Relaxed surfaces of Pb3Fe10SnO20 (C2/m)

Miller indices refer to the conventional cell with roughly a = 15.8 Å, b = 11.9 Å, c = 5.2 Å, beta = 108.5°. A slab's termination, or an adsorbate's site, needn't be the most stable one. Unless it was free, the lattice is the bulk crystal's, which may come from another functional.

A (100) slab (20 Fe, 40 O, 6 Pb and 2 Sn atoms), relaxed in r2SCAN+U with the first 40 atoms held:
68
Lattice="5.2774 0 0 0 11.9696 0 0 0 30.1407" pbc="T T F"
O 3.485 5.985 9.05
Pb 5.246 0 10.089
Fe 2.607 4.345 10.089
Sn 5.246 5.985 10.089
Fe 2.607 7.625 10.089
O 1.729 5.985 11.129
O 4.277 4.519 11.166
O 4.277 7.45 11.166
O 1.786 3.05 11.334
O 1.786 8.919 11.334
O 2.047 0 11.529
O 4.534 1.702 12.085
Fe 0.114 3.36 12.137
Fe 0.114 8.61 12.137
O 4.534 10.268 12.085
Fe 2.684 1.614 12.194
Fe 2.684 10.355 12.194
Pb 2.19 5.985 13.427
O 0.506 4.34 13.687
O 0.506 7.629 13.687
O 2.053 1.644 13.957
O 2.053 10.325 13.957
Pb 0.37 0 14.217
Fe 2.445 2.625 15.507
Fe 5.152 4.371 15.45
Fe 5.152 7.599 15.45
Fe 2.445 9.344 15.507
O 3.302 4.283 15.558
O 3.302 7.687 15.558
O 0.512 5.985 16.114
O 0.773 2.934 16.31
O 0.773 9.035 16.31
O 0.83 0 16.515
O 3.56 1.466 16.477
O 3.56 10.504 16.477
Sn 2.591 0 17.555
Fe 5.23 1.64 17.555
Pb 2.591 5.985 17.555
Fe 5.23 10.329 17.555
O 4.352 0 18.594
Pb 5.194 11.967 6.495
O 4.07 2.391 6.676
O 4.074 9.585 6.675
Fe 2.811 1.763 7.9
Fe 2.813 10.209 7.901
O 3.534 0.001 8.05
O 0.964 1.527 8.106
Fe 5.132 3.109 8.129
Fe 5.133 8.861 8.129
O 0.965 10.442 8.107
O 0.901 4.43 8.956
O 0.901 7.54 8.956
O 3.613 2.806 9.245
O 3.613 9.163 9.243
O 4.225 3.181 18.398
O 4.224 8.791 18.402
O 1.658 1.554 18.687
O 1.658 10.414 18.688
Fe 2.706 2.876 19.515
O 1.597 4.458 19.541
O 1.594 7.513 19.539
Fe 2.704 9.095 19.515
O 4.303 5.983 19.595
Fe 5.026 4.22 19.744
Fe 5.023 7.745 19.743
O 3.769 3.588 20.967
O 3.763 8.37 20.97
Pb 2.643 5.989 21.149

A (100) slab with CO added as an adsorbate (1 C, 20 Fe, 41 O, 6 Pb and 2 Sn atoms), relaxed in r2SCAN+U with the first 19 atoms held:
70
Lattice="5.2774 0 0 0 11.9696 0 0 0 30.1407" pbc="T T F"
Pb 5.194 11.967 6.493
O 4.07 2.391 6.674
O 4.074 9.584 6.673
Fe 2.811 1.763 7.898
Fe 2.813 10.209 7.899
O 3.534 0.001 8.048
O 0.964 1.527 8.104
Fe 5.132 3.109 8.127
Fe 5.133 8.861 8.127
O 0.965 10.442 8.105
O 0.901 4.43 8.954
O 3.485 5.985 9.048
O 0.901 7.54 8.954
O 3.613 2.806 9.243
O 3.613 9.163 9.241
Pb 5.246 0 10.087
Fe 2.607 4.345 10.087
Sn 5.246 5.985 10.087
Fe 2.607 7.625 10.087
O 1.715 5.984 11.082
O 4.26 4.553 11.232
O 4.26 7.416 11.231
O 1.748 3.081 11.344
O 2.107 11.961 11.257
O 1.752 8.881 11.359
Fe 2.666 1.597 12.093
O 4.524 1.691 12.111
O 4.522 10.28 12.116
Fe 2.663 10.366 12.12
Fe 0.086 3.366 12.17
Fe 0.082 8.606 12.173
Pb 2.241 6.001 13.339
O 0.533 4.373 13.697
O 0.517 7.611 13.708
O 2.021 1.589 13.847
O 2.027 10.374 13.88
Pb 0.284 0 14.274
Fe 2.473 2.557 15.396
O 3.283 4.287 15.419
Fe 5.162 4.334 15.444
O 3.29 7.715 15.479
Fe 5.161 7.652 15.458
Fe 2.46 9.428 15.457
O 0.82 2.888 16.207
O 0.428 5.987 16.204
O 0.789 9.101 16.254
O 3.585 1.416 16.356
O 3.58 10.58 16.4
O 0.892 0.029 16.532
Pb 2.602 5.935 17.13
Fe 5.227 1.638 17.537
Sn 2.624 0.032 17.613
Fe 5.236 10.412 17.564
O 4.239 3.214 18.238
O 4.411 0.063 18.537
O 4.249 8.98 18.485
O 1.689 1.581 18.666
O 1.669 10.462 18.655
Fe 2.733 2.968 19.422
O 1.611 4.494 19.426
O 4.304 6.014 19.439
Fe 5.052 4.28 19.594
O 1.615 7.669 19.642
Fe 2.743 9.207 19.627
Fe 5.048 7.735 19.667
O 3.855 3.561 20.827
O 3.864 8.245 21.017
Pb 2.679 6.095 21.052
C 3.335 10.858 21.096
O 3.781 11.512 21.895

A (100) slab with CO added as an adsorbate (1 C, 20 Fe, 41 O, 6 Pb and 2 Sn atoms), relaxed in r2SCAN+U with the first 19 atoms held:
70
Lattice="5.2774 0 0 0 11.9696 0 0 0 30.1407" pbc="T T F"
Pb 5.194 11.967 6.493
O 4.07 2.391 6.674
O 4.074 9.584 6.673
Fe 2.811 1.763 7.898
Fe 2.813 10.209 7.899
O 3.534 0.001 8.048
O 0.964 1.527 8.104
Fe 5.132 3.109 8.127
Fe 5.133 8.861 8.127
O 0.965 10.442 8.105
O 0.901 4.43 8.954
O 3.485 5.985 9.048
O 0.901 7.54 8.954
O 3.613 2.806 9.243
O 3.613 9.163 9.241
Pb 5.246 0 10.087
Fe 2.607 4.345 10.087
Sn 5.246 5.985 10.087
Fe 2.607 7.625 10.087
O 1.715 5.984 11.082
O 4.26 4.553 11.232
O 4.26 7.416 11.231
O 1.748 3.081 11.345
O 2.107 11.962 11.257
O 1.752 8.882 11.359
Fe 2.666 1.598 12.093
O 4.524 1.692 12.111
O 4.521 10.28 12.115
Fe 2.662 10.366 12.119
Fe 0.086 3.366 12.17
Fe 0.081 8.606 12.172
Pb 2.239 6 13.338
O 0.531 4.372 13.698
O 0.516 7.611 13.707
O 2.021 1.589 13.847
O 2.026 10.373 13.879
Pb 0.284 0.001 14.273
Fe 2.471 2.556 15.397
O 3.281 4.286 15.421
Fe 5.16 4.332 15.444
O 3.288 7.713 15.479
Fe 5.159 7.65 15.457
Fe 2.457 9.426 15.456
O 0.817 2.885 16.205
O 0.426 5.986 16.204
O 0.786 9.099 16.252
O 3.581 1.414 16.357
O 3.575 10.578 16.4
O 0.888 0.027 16.532
Pb 2.6 5.935 17.129
Fe 5.224 1.637 17.537
Sn 2.62 0.03 17.613
Fe 5.232 10.409 17.563
O 4.236 3.214 18.237
O 4.406 0.06 18.538
O 4.244 8.973 18.481
O 1.685 1.579 18.666
O 1.663 10.459 18.655
Fe 2.729 2.967 19.42
O 1.607 4.493 19.429
O 4.302 6.01 19.443
Fe 5.048 4.276 19.596
O 1.61 7.669 19.644
Fe 2.742 9.206 19.623
Fe 5.043 7.733 19.668
O 3.851 3.552 20.827
O 3.859 8.244 21.017
Pb 2.673 6.093 21.051
C 3.389 10.878 21.056
O 3.848 11.534 21.845

A (100) slab with H2O added as an adsorbate (20 Fe, 2 H, 41 O, 6 Pb and 2 Sn atoms), relaxed in r2SCAN+U with the first 19 atoms held:
71
Lattice="5.2774 0 0 0 11.9696 0 0 0 30.1407" pbc="T T F"
Pb 5.194 11.967 6.493
O 4.07 2.391 6.674
O 4.074 9.584 6.673
Fe 2.811 1.763 7.898
Fe 2.813 10.209 7.899
O 3.534 0.001 8.048
O 0.964 1.527 8.104
Fe 5.132 3.109 8.127
Fe 5.133 8.861 8.127
O 0.965 10.442 8.105
O 0.901 4.43 8.954
O 3.485 5.985 9.048
O 0.901 7.54 8.954
O 3.613 2.806 9.243
O 3.613 9.163 9.241
Pb 5.246 0 10.087
Fe 2.607 4.345 10.087
Sn 5.246 5.985 10.087
Fe 2.607 7.625 10.087
O 1.716 5.982 11.082
O 4.256 4.554 11.234
O 4.262 7.415 11.232
O 1.738 3.068 11.319
O 2.106 11.944 11.252
O 1.756 8.875 11.374
Fe 2.663 1.591 12.066
O 4.52 1.696 12.118
O 4.521 10.28 12.115
Fe 2.662 10.359 12.136
Fe 0.091 3.37 12.167
Fe 0.078 8.605 12.178
Pb 2.257 6.02 13.345
O 0.568 4.396 13.674
O 0.506 7.64 13.731
O 1.987 1.582 13.807
O 2.034 10.378 13.905
Pb 0.268 0.007 14.242
Fe 2.473 2.571 15.333
O 3.297 4.27 15.325
Fe 5.16 4.354 15.41
O 3.271 7.74 15.516
Fe 5.14 7.662 15.476
Fe 2.416 9.43 15.49
O 0.826 2.899 16.161
O 0.383 5.996 16.211
O 3.596 1.403 16.27
O 0.764 9.084 16.335
O 0.895 0.027 16.496
O 3.567 10.51 16.491
Pb 2.577 5.992 17.187
Fe 5.242 1.638 17.459
Sn 2.636 0.072 17.561
Fe 5.224 10.436 17.632
O 4.239 3.197 18.178
O 4.414 0.127 18.497
O 1.695 1.61 18.61
O 1.66 10.565 18.647
O 4.374 9.079 18.842
O 4.336 6.037 19.234
O 1.633 4.482 19.322
Fe 2.752 2.967 19.353
Fe 5.078 4.323 19.442
O 1.798 7.576 19.413
Fe 2.635 9.282 19.559
Fe 5.236 7.64 19.659
O 3.861 3.716 20.759
Pb 2.804 5.897 21.06
O 2.785 9.532 21.405
O 4.623 7.516 21.46
H 4.163 8.336 21.742
H 2.76 10.435 21.734

A (100) slab with H2O added as an adsorbate (20 Fe, 2 H, 41 O, 6 Pb and 2 Sn atoms), relaxed in r2SCAN+U with the first 19 atoms held:
71
Lattice="5.2774 0 0 0 11.9696 0 0 0 30.1407" pbc="T T F"
Pb 5.194 11.967 6.493
O 4.07 2.391 6.674
O 4.074 9.584 6.673
Fe 2.811 1.763 7.898
Fe 2.813 10.209 7.899
O 3.534 0.001 8.048
O 0.964 1.527 8.104
Fe 5.132 3.109 8.127
Fe 5.133 8.861 8.127
O 0.965 10.442 8.105
O 0.901 4.43 8.954
O 3.485 5.985 9.048
O 0.901 7.54 8.954
O 3.613 2.806 9.243
O 3.613 9.163 9.241
Pb 5.246 0 10.087
Fe 2.607 4.345 10.087
Sn 5.246 5.985 10.087
Fe 2.607 7.625 10.087
O 1.713 5.986 11.081
O 4.256 4.555 11.238
O 4.258 7.42 11.231
O 2.111 11.966 11.245
O 1.737 3.081 11.337
O 1.751 8.883 11.36
Fe 2.658 1.603 12.088
O 4.527 10.297 12.088
Fe 2.664 10.371 12.11
O 4.515 1.707 12.151
Fe 0.087 3.378 12.185
Fe 0.078 8.614 12.168
Pb 2.253 6.031 13.342
O 0.553 4.404 13.695
O 0.502 7.632 13.71
O 1.979 1.593 13.833
O 2.039 10.389 13.871
Pb 0.256 0.006 14.256
Fe 2.456 2.583 15.359
O 3.273 4.304 15.371
Fe 5.148 4.369 15.432
O 3.276 7.743 15.483
Fe 5.144 7.67 15.459
Fe 2.451 9.45 15.455
O 0.817 2.927 16.192
O 0.399 6.01 16.218
O 0.768 9.137 16.237
O 3.57 1.446 16.33
O 3.558 10.619 16.402
O 0.846 0.071 16.527
Pb 2.59 5.908 17.168
Fe 5.207 1.707 17.514
Fe 5.226 10.434 17.536
Sn 2.59 0.08 17.583
O 4.206 3.283 18.182
O 4.242 9.031 18.49
O 4.365 0.124 18.561
O 1.659 1.629 18.632
O 1.644 10.509 18.634
Fe 2.713 3.016 19.395
O 1.594 4.54 19.356
O 4.282 6.058 19.404
Fe 5.038 4.327 19.561
Fe 5.046 7.769 19.645
O 1.615 7.761 19.691
Fe 2.755 9.315 19.653
H 3.965 11.524 20.01
O 3.5 10.958 20.714
O 3.866 3.56 20.779
O 3.883 8.243 21.032
Pb 2.688 6.221 21.07
H 4.177 10.595 21.301

A (100) slab with H2O added as an adsorbate (20 Fe, 2 H, 41 O, 6 Pb and 2 Sn atoms), relaxed in r2SCAN+U with the first 19 atoms held:
71
Lattice="5.2774 0 0 0 11.9696 0 0 0 30.1407" pbc="T T F"
Pb 5.194 11.967 6.493
O 4.07 2.391 6.674
O 4.074 9.584 6.673
Fe 2.811 1.763 7.898
Fe 2.813 10.209 7.899
O 3.534 0.001 8.048
O 0.964 1.527 8.104
Fe 5.132 3.109 8.127
Fe 5.133 8.861 8.127
O 0.965 10.442 8.105
O 0.901 4.43 8.954
O 3.485 5.985 9.048
O 0.901 7.54 8.954
O 3.613 2.806 9.243
O 3.613 9.163 9.241
Pb 5.246 0 10.087
Fe 2.607 4.345 10.087
Sn 5.246 5.985 10.087
Fe 2.607 7.625 10.087
O 1.716 5.982 11.082
O 4.256 4.554 11.235
O 4.262 7.417 11.23
O 2.107 11.946 11.247
O 1.734 3.067 11.317
O 1.755 8.875 11.375
Fe 2.659 1.593 12.066
O 4.516 1.699 12.127
O 4.519 10.285 12.114
Fe 2.659 10.362 12.133
Fe 0.091 3.372 12.172
Fe 0.076 8.607 12.176
Pb 2.258 6.025 13.349
O 0.58 4.403 13.671
O 0.492 7.648 13.732
O 1.969 1.576 13.803
O 2.028 10.389 13.9
Pb 0.256 0.008 14.233
Fe 2.456 2.575 15.323
O 3.299 4.25 15.27
Fe 5.15 4.366 15.401
Fe 5.121 7.673 15.473
O 3.252 7.758 15.525
Fe 2.398 9.446 15.488
O 0.814 2.912 16.167
O 0.351 6.01 16.212
O 3.575 1.413 16.275
O 0.743 9.103 16.329
O 0.879 0.037 16.5
O 3.543 10.52 16.503
Pb 2.545 6.037 17.21
Fe 5.221 1.646 17.449
Sn 2.617 0.086 17.571
Fe 5.207 10.452 17.626
O 4.219 3.195 18.192
O 4.398 0.136 18.5
O 1.676 1.622 18.62
O 1.641 10.575 18.659
O 4.368 9.079 18.834
O 4.312 6.04 19.196
O 1.613 4.497 19.339
O 1.793 7.552 19.273
Fe 2.73 2.978 19.36
Fe 5.058 4.332 19.437
Fe 2.621 9.263 19.517
Fe 5.244 7.625 19.606
O 3.839 3.752 20.769
Pb 2.8 5.913 21.046
O 4.715 7.462 21.434
O 2.762 9.385 21.376
H 4.268 8.267 21.76
H 2.407 10.162 21.814

A (100) slab (20 Fe, 40 O, 6 Pb and 2 Sn atoms), relaxed in r2SCAN+U with the first 19 atoms held:
68
Lattice="5.2774 0 0 0 11.9696 0 0 0 30.1407" pbc="T T F"
Pb 5.194 11.967 6.493
O 4.07 2.391 6.674
O 4.074 9.584 6.673
Fe 2.811 1.763 7.898
Fe 2.813 10.209 7.899
O 3.534 0.001 8.048
O 0.964 1.527 8.104
Fe 5.132 3.109 8.127
Fe 5.133 8.861 8.127
O 0.965 10.442 8.105
O 0.901 4.43 8.954
O 3.485 5.985 9.048
O 0.901 7.54 8.954
O 3.613 2.806 9.243
O 3.613 9.163 9.241
Pb 5.246 0 10.087
Fe 2.607 4.345 10.087
Sn 5.246 5.985 10.087
Fe 2.607 7.625 10.087
O 1.715 5.986 11.081
O 4.26 4.554 11.232
O 4.26 7.417 11.231
O 2.108 0.002 11.252
O 1.749 3.087 11.353
O 1.75 8.886 11.353
Fe 2.664 1.602 12.104
O 4.522 1.692 12.116
O 4.523 10.282 12.112
Fe 2.664 10.372 12.104
Fe 0.083 3.366 12.173
Fe 0.082 8.608 12.17
Pb 2.237 5.991 13.339
O 0.522 4.369 13.703
O 0.519 7.612 13.705
O 2.019 1.593 13.86
O 2.023 10.386 13.861
Pb 0.281 0.003 14.277
Fe 2.461 2.552 15.42
O 3.279 4.276 15.438
O 3.279 7.708 15.446
Fe 2.462 9.432 15.426
Fe 5.155 4.329 15.45
Fe 5.155 7.657 15.453
O 0.8 2.88 16.225
O 0.419 5.992 16.202
O 0.798 9.108 16.227
O 3.569 1.408 16.382
O 3.569 10.58 16.383
O 0.893 0.01 16.539
Pb 2.587 5.987 17.117
Fe 5.215 1.608 17.547
Fe 5.216 10.383 17.549
Sn 2.616 0.009 17.634
O 4.221 3.156 18.303
O 4.22 8.841 18.312
O 4.413 0.011 18.526
O 1.671 1.554 18.68
O 1.671 10.435 18.682
Fe 2.7 2.925 19.461
O 1.568 4.452 19.485
O 4.269 5.997 19.481
O 1.567 7.54 19.492
Fe 2.698 9.067 19.469
Fe 5.007 4.26 19.631
Fe 5.005 7.734 19.635
O 3.784 3.598 20.877
O 3.782 8.39 20.884
Pb 2.605 5.996 21.019
